Relaxed crystal structures

Sr2ScOsO6 (C2/m), relaxed in r2SCAN:
{"group": "I2/m", "cell": {"a": 5.682, "b": 5.641, "c": 7.967, "beta": 90.12}, "sites": [["Sr", "4i", 0.4968, 0, 0.2506], ["Sc", "2c", 0, 0, 0.5], ["Os", "2a", 0, 0, 0], ["O", "4i", -0.0543, 0, 0.2423], ["O", "8j", 0.242, 0.2433, 0.0285]]}

Ba2ScOsO6 (P4/mmm), relaxed in r2SCAN:
{"group": "P4/mmm", "cell": {"a": 4.048, "c": 8.297}, "sites": [["Ba", "2h", 0.5, 0.5, 0.2662], ["Os", "1a", 0, 0, 0], ["Sc", "1b", 0, 0, 0.5], ["O", "2f", 0, 0.5, 0], ["O", "2e", 0, 0.5, 0.5], ["O", "2g", 0, 0, 0.2334]]}

Mg2ScOsO6 (C2/m), relaxed in r2SCAN:
{"group": "C2/m", "cell": {"a": 10.181, "b": 3.029, "c": 7.874, "beta": 108.68}, "sites": [["Mg", "4i", 0.6949, 0, 0.8214], ["Sc", "2a", 0, 0, 0], ["Os", "2c", 0, 0, 0.5], ["O", "4i", 0.6553, 0, 0.0754], ["O", "4i", -0.0486, 0, 0.2387], ["O", "4i", 0.6312, 0, 0.5402]]}

Mg2ScOsO6 (R3), relaxed in r2SCAN:
{"group": "R3", "cell": {"a": 5.187, "c": 13.951}, "sites": [["Mg", "3a", 0, 0, 0.358], ["Mg", "3a", 0, 0, 0.6455], ["Sc", "3a", 0, 0, 0.8553], ["Os", "3a", 0, 0, 0.1538], ["O", "9b", 0.289, -0.011, 0.2458], ["O", "9b", -0.3251, -0.0272, 0.7498]]}

Ba2ScRuO6 (P4/mmm), relaxed in r2SCAN:
{"group": "P4/mmm", "cell": {"a": 4.065, "c": 8.222}, "sites": [["Ba", "2h", 0.5, 0.5, 0.2612], ["Ru", "1a", 0, 0, 0], ["Sc", "1b", 0, 0, 0.5], ["O", "2f", 0, 0.5, 0], ["O", "2e", 0, 0.5, 0.5], ["O", "2g", 0, 0, 0.2324]]}
